Relaxed structures: Fdd2 PtF4(110) on P63/mmc InGaO3(0001)

1 cell of PtF4(110) on 4 of InGaO3(0001), with [001] along [01-10]; the film is strained by +4.0% and −0.2% in the plane and −0.4% along its normal. The learned potential PET-MAD placed the film on the substrate, for up to three pairs of terminations. DFT then relaxed up to 6 Å on each side of the interface, with the rest of the substrate held and the rest of the film rigid, and the same atoms of each slab alone.

The interface (48 F, 12 Ga, 12 In, 36 O and 12 Pt atoms), relaxed in r2SCAN+rVV10:
120
Lattice="-4.9823 -2.8765 0 3.3215 -5.753 0 0 0 53.76" pbc="T T F"
O -0.396 -5.986 7.352
O -2.057 -3.109 7.352
Ga -1.288 -4.582 8.053
Ga -2.949 -1.706 8.053
O -1.617 -4.769 9.834
O -3.278 -1.892 9.834
O 1.619 -4.818 9.916
O -0.042 -1.941 9.916
In 3.279 -5.777 10.872
In 1.618 -2.9 10.872
In 0.03 -5.734 11.028
In -1.631 -2.858 11.028
O -1.651 -6.705 11.959
O 1.65 -6.716 12.036
O -3.312 -3.828 11.959
O -0.011 -3.84 12.036
Ga -1.661 -6.712 13.953
O 0 -5.753 13.953
Ga -3.322 -3.835 13.953
Ga 0 -3.835 13.953
O -1.661 -2.877 13.953
O 1.661 -2.876 13.953
Ga -1.661 -0.959 13.953
O 0 0 13.953
O -1.661 -6.712 15.908
O -3.322 -3.835 15.908
O 0 -3.835 15.908
O -1.661 -0.959 15.908
In 0 -5.753 16.96
In -1.661 -2.877 16.96
In 1.661 -2.876 16.96
In 0 0 16.96
O -1.661 -4.794 18.011
O 1.661 -4.794 18.011
O -3.322 -1.918 18.011
O 0 -1.918 18.011
O 0 -5.753 19.966
Ga -1.661 -4.794 19.966
Ga 1.661 -4.794 19.966
O -1.661 -2.877 19.966
O 1.661 -2.876 19.966
Ga -3.322 -1.918 19.966
Ga 0 -1.918 19.966
O 0 0 19.966
O -1.678 -4.805 21.946
O 1.683 -4.783 21.886
O 0.026 -1.898 21.879
O -0.033 -7.688 21.967
In 3.3 -5.762 22.922
In 1.633 -2.893 22.893
In -1.63 -2.875 23.016
In 0.023 -5.719 23.05
O -1.631 -0.957 23.892
O 0.031 -3.795 23.959
O -1.709 -6.666 24.137
O -3.332 -3.909 24.151
Ga -2.015 -7.011 25.909
Ga -3.918 -4.152 25.86
F 0.35 -7.114 25.984
O 3.028 -5.903 26.164
F -0.843 -4.566 26.511
O 1.501 -3.039 26.465
F -3.02 -3.493 27.545
F -0.716 -2.063 27.735
F -1.223 -6.811 27.885
Pt 0.229 -3.781 27.881
Pt -2.685 -1.601 27.856
F 1.23 -5.456 28.13
F -0.997 -4.381 29.216
F 1.463 -2.885 29.218
F -2.426 -1.853 29.814
F 0.19 -0.339 29.787
F -1.413 -6.478 30.933
F 1.172 -4.974 30.915
Pt 1.587 -3.162 31.166
Pt -3.798 -2.436 31.186
F -2.784 -4.105 31.414
F -0.199 -2.624 31.371
F 0.701 -7.26 32.529
F -4.958 -2.891 32.59
F -0.571 -4.791 33.075
F 1.773 -3.407 33.1
F -2.863 -3.663 34.221
F -0.532 -2.254 34.23
Pt 0.395 -3.98 34.476
Pt -2.512 -1.824 34.472
F -0.95 -6.977 34.742
F 1.403 -5.644 34.727
F 1.595 -3.055 35.843
F -0.743 -4.439 35.904
F -2.316 -2.079 36.414
F 0.323 -0.586 36.39
F -1.299 -6.679 37.544
F 1.352 -5.211 37.535
Pt 1.704 -3.372 37.786
Pt -3.693 -2.652 37.79
F -2.686 -4.316 38.041
F -0.057 -2.773 38.056
F -4.831 -3.111 39.218
F -2.493 -1.727 39.157
F -0.444 -5.011 39.704
F 1.9 -3.627 39.728
F -2.813 -3.864 40.837
F -0.408 -2.496 40.908
Pt 0.524 -4.216 41.112
Pt -2.4 -2.051 41.098
F -0.86 -7.258 41.307
F 1.547 -5.876 41.35
F -0.681 -4.722 42.456
F 1.696 -3.353 42.511
F -4.394 -3.61 42.971
F -2.276 -2.304 43.03
F -1.198 -6.932 44.337
F 1.382 -5.417 44.346
Pt 1.812 -3.597 44.522
Pt -3.597 -2.901 44.532
F -2.555 -4.551 44.735
F 0.027 -3.043 44.696
F -4.155 -3.042 46.279
F 1.979 -3.757 46.38

The strained slab of Fdd2 PtF4(110) alone (48 F and 12 Pt atoms), relaxed in r2SCAN+rVV10:
60
Lattice="-4.9823 -2.8765 0 3.3215 -5.753 0 0 0 33.6" pbc="T T F"
F 0.734 -7.067 6.612
F -0.484 -4.392 6.943
F -2.978 -3.417 8.268
F -0.595 -2.03 8.275
Pt 0.293 -3.764 8.505
Pt -2.573 -1.593 8.47
F -1.035 -6.767 8.644
F 1.339 -5.411 8.702
F 1.514 -2.888 9.891
F -0.786 -4.125 9.973
F -2.442 -1.861 10.471
F 0.163 -0.357 10.493
F -1.407 -6.46 11.601
F 1.182 -4.971 11.605
Pt 1.597 -3.156 11.838
Pt -3.797 -2.424 11.847
F -2.78 -4.094 12.06
F -0.178 -2.608 12.1
F 0.709 -7.25 13.201
F -4.95 -2.881 13.262
F -0.563 -4.78 13.748
F 1.78 -3.396 13.772
F -2.855 -3.652 14.893
F -0.524 -2.244 14.902
Pt 0.403 -3.969 15.148
Pt -2.504 -1.813 15.144
F -0.943 -6.967 15.414
F 1.41 -5.633 15.399
F 1.603 -3.045 16.515
F -0.735 -4.429 16.576
F -2.308 -2.068 17.086
F 0.33 -0.576 17.062
F -1.292 -6.668 18.216
F 1.36 -5.2 18.207
Pt 1.711 -3.361 18.458
Pt -3.686 -2.641 18.462
F -2.678 -4.305 18.713
F -0.049 -2.762 18.728
F -2.486 -1.716 19.83
F -4.823 -3.1 19.89
F -0.437 -5 20.376
F 1.907 -3.616 20.4
F -2.805 -3.853 21.509
F -0.401 -2.485 21.581
Pt 0.532 -4.205 21.785
Pt -2.393 -2.04 21.77
F -0.853 -7.247 21.979
F 1.555 -5.865 22.023
F -0.673 -4.712 23.128
F 1.703 -3.342 23.183
F -4.386 -3.599 23.643
F -2.268 -2.293 23.702
F -1.191 -6.921 25.009
F 1.389 -5.407 25.018
Pt 1.82 -3.586 25.194
Pt -3.589 -2.89 25.204
F -2.547 -4.54 25.407
F 0.035 -3.032 25.368
F -4.147 -3.032 26.951
F 1.986 -3.747 27.052
